Relaxed point defects in Pb3Zr2TiO9 (P3m1)

Each is one defect in a periodic cell, named by the atoms that it adds and removes. Nearby atoms may have rearranged, and its site needn't be the most stable one. Unless it was free, the lattice is the bulk crystal's, which may come from another functional.

Zr in place of one O atom (O53Pb18Ti6Zr13, charge +4), loosely relaxed in r2SCAN:
90
Lattice="8.6811 5.012 0 0 10.0241 0 0 0 14.4019" pbc="T T T"
Pb 8.588 5.015 0.025
Pb 2.937 4.958 0.065
O 1.327 2.315 0.411
O 4.335 7.433 0.427
O 5.932 4.981 0.531
O 7.155 7.529 0.491
O 1.309 7.642 0.522
O 0.12 4.995 0.585
O 7.025 12.219 0.566
O 4.324 2.599 0.658
O 3.465 10.229 0.906
Ti 2.658 1.831 1.521
Ti 5.815 6.501 1.455
Ti 0.031 6.76 1.522
Zr 5.49 11.149 1.584
Pb 0.07 3.628 2.511
Pb 3.191 8.464 2.528
O 5.419 9.179 2.475
O 2.583 3.427 2.677
O 4.404 6.018 2.752
O 1.639 10.897 2.834
O 8.511 13.37 2.801
O 1.209 5.965 2.9
O 7.108 6.049 2.914
O 7.1 11.066 2.905
Pb 5.971 3.768 3.029
Zr 0.125 0.081 3.879
Zr 2.892 5.137 3.877
Zr 5.951 9.98 4.309
Pb 3.259 11.814 4.599
Pb 0.141 6.913 4.883
O 4.343 4.048 5.027
O 7.129 4.224 5.121
O 7.267 8.821 5.146
O 4.231 9.226 5.055
O 1.508 4.262 5.245
Pb 6.138 6.639 5.212
O 1.257 9.037 5.278
O 8.625 6.511 5.419
O 2.866 6.607 5.354
O 5.894 11.569 5.544
Zr 2.931 8.442 6.329
Zr 0.192 3.364 6.374
Zr 5.771 3.401 6.42
Pb 0.191 0.175 7.424
Pb 2.919 5.317 7.38
O 5.645 5.018 7.696
O 1.46 7.368 7.719
O 7.188 7.401 7.661
O 4.289 7.478 7.702
O 2.702 9.986 7.726
O 8.535 9.982 7.708
Pb 6.001 10.32 7.705
O 4.34 12.45 7.745
O 1.382 2.415 7.811
O 7.227 12.535 7.789
Ti 2.923 1.712 8.7
Ti 0.041 6.735 8.713
Ti 5.789 6.766 8.658
Pb 5.766 3.554 9.698
Pb 2.904 8.514 9.673
Pb 8.639 8.49 9.688
O 4.196 10.679 9.88
O 7.229 10.837 9.932
O 1.248 5.651 9.993
O 7.083 5.701 10.009
O 4.379 5.82 10.027
O 5.825 8.185 9.973
O 2.964 3.135 10.065
O 0.093 8.143 10.101
O 1.534 10.821 10.079
Zr 2.856 4.955 11.044
Zr 5.732 10.026 11.021
Zr 0.006 9.998 11.084
Pb 5.778 6.556 11.847
Pb 2.833 11.639 11.989
Pb 8.597 11.647 11.969
O 4.336 8.981 12.345
O 7.253 9.173 12.318
O 5.619 11.633 12.337
O 2.591 6.575 12.443
O 1.609 3.998 12.497
O 4.338 4.322 12.542
O 8.533 6.576 12.47
O 7.37 14.03 12.544
O 1.453 9.381 12.595
Zr 0.033 3.315 13.493
Zr 2.784 8.201 13.499
Zr 5.761 13.265 13.514
Pb 5.779 9.204 14.086

Zr in place of one O atom (O53Pb18Ti6Zr13, charge +5, atomic moments summing to 0.5 μB), loosely relaxed in r2SCAN:
90
Lattice="8.6811 5.012 0 0 10.0241 0 0 0 14.4019" pbc="T T T"
Pb 8.588 5.013 0.014
Pb 2.951 4.952 0.056
O 1.349 2.319 0.431
O 4.348 7.419 0.416
O 5.936 4.972 0.528
O 7.166 7.519 0.501
O 1.329 7.628 0.532
O 7.053 12.211 0.537
O 0.118 4.992 0.576
O 4.347 2.605 0.656
O 3.497 10.262 0.943
Ti 5.818 6.491 1.443
Ti 0.044 6.747 1.512
Zr 5.535 11.158 1.543
Ti 2.66 1.848 1.553
Pb 0.062 3.65 2.534
Pb 3.186 8.502 2.542
O 5.405 9.224 2.47
O 2.7 3.372 2.743
O 4.422 6.008 2.768
O 8.536 13.352 2.809
O 1.201 5.904 2.908
O 7.119 6.009 2.905
O 1.709 10.894 2.895
O 7.104 11.064 2.893
Pb 5.984 3.791 3.037
Zr 0.142 0.083 3.87
Zr 2.91 5.161 3.875
Zr 5.924 9.985 4.318
Pb 3.006 2.019 4.925
Pb 0.118 6.938 4.863
O 4.236 9.148 5.026
O 4.342 4.073 5.06
O 7.141 4.236 5.114
O 7.304 8.833 5.07
O 1.598 4.041 5.227
Pb 6.152 6.643 5.215
O 1.256 9.03 5.274
O 0.001 1.502 5.408
O 2.778 6.565 5.374
O 5.808 11.615 5.467
Zr 2.921 8.424 6.319
Zr 0.139 3.386 6.406
Zr 5.799 3.41 6.418
Pb 0.206 0.178 7.421
Pb 2.947 5.318 7.435
O 7.167 7.411 7.605
O 5.634 5.022 7.698
O 1.451 7.402 7.743
O 4.275 7.456 7.693
O 2.706 9.994 7.681
O 8.563 10.007 7.686
Pb 5.936 10.368 7.739
O 4.285 12.461 7.672
O 1.378 2.392 7.778
O 7.196 12.512 7.783
Ti 5.79 6.776 8.648
Ti 2.908 1.723 8.701
Ti 0.039 6.741 8.711
Pb 5.764 3.592 9.706
Pb 2.884 8.531 9.658
Pb 8.603 8.553 9.724
O 4.241 10.678 9.807
O 7.241 10.783 9.917
O 1.247 5.653 9.99
O 7.089 5.706 9.993
O 4.381 5.81 10.021
O 5.835 8.183 9.957
O 2.963 3.128 10.061
O 0.059 8.139 10.104
O 1.563 10.789 10.07
Zr 2.852 4.955 11.043
Zr 5.717 10.029 11.026
Zr 0.006 9.999 11.076
Pb 5.783 6.563 11.835
Pb 2.802 1.627 12.005
Pb 8.575 11.659 11.977
O 4.332 8.967 12.332
O 7.258 9.152 12.311
O 5.63 11.635 12.326
O 2.579 6.555 12.447
O 1.621 3.967 12.493
O 4.339 4.328 12.536
O 8.565 6.572 12.472
O 7.368 14.043 12.535
O 1.449 9.362 12.589
Zr 0.037 3.318 13.505
Zr 2.778 8.184 13.489
Zr 5.758 13.272 13.5
Pb 5.769 9.174 14.085
